Relaxed surfaces of GeSiSe3 (C2/m)

Miller indices refer to the conventional cell with roughly a = 12.1 Å, b = 3.7 Å, c = 12.7 Å, beta = 90.6°. A slab's termination, or an adsorbate's site, needn't be the most stable one. Unless it was free, the lattice is the bulk crystal's, which may come from another functional.

A (001) slab (2 Ge, 6 Se and 2 Si atoms), relaxed in r2SCAN+D4:
10
Lattice="3.6282 0 0 -1.8141 5.9807 0 0 0 23.5596" pbc="T T F"
Se 0 1.865 6.95
Si 1.814 1.379 8.313
Se 0 5.047 8.494
Ge 1.814 4.804 10.312
Se 1.814 2.285 10.355
Ge 0 1.177 13.248
Se 0 3.696 13.205
Se 1.814 0.934 15.066
Si 0 4.602 15.246
Se 1.814 4.116 16.61

A (001) slab (2 Ge, 6 Se and 2 Si atoms), relaxed in r2SCAN+D4:
10
Lattice="3.6282 0 0 -1.8141 5.9807 0 0 0 22.7926" pbc="T T F"
Se -0.001 3.922 6.928
Ge 0.003 1.43 7.015
Se 1.817 1.152 8.808
Si 0 4.809 8.967
Se 1.813 4.338 10.337
Se 0.001 1.874 12.456
Si 1.815 1.403 13.825
Se -0.003 5.06 13.985
Ge 1.811 4.782 15.778
Se 1.815 2.29 15.865
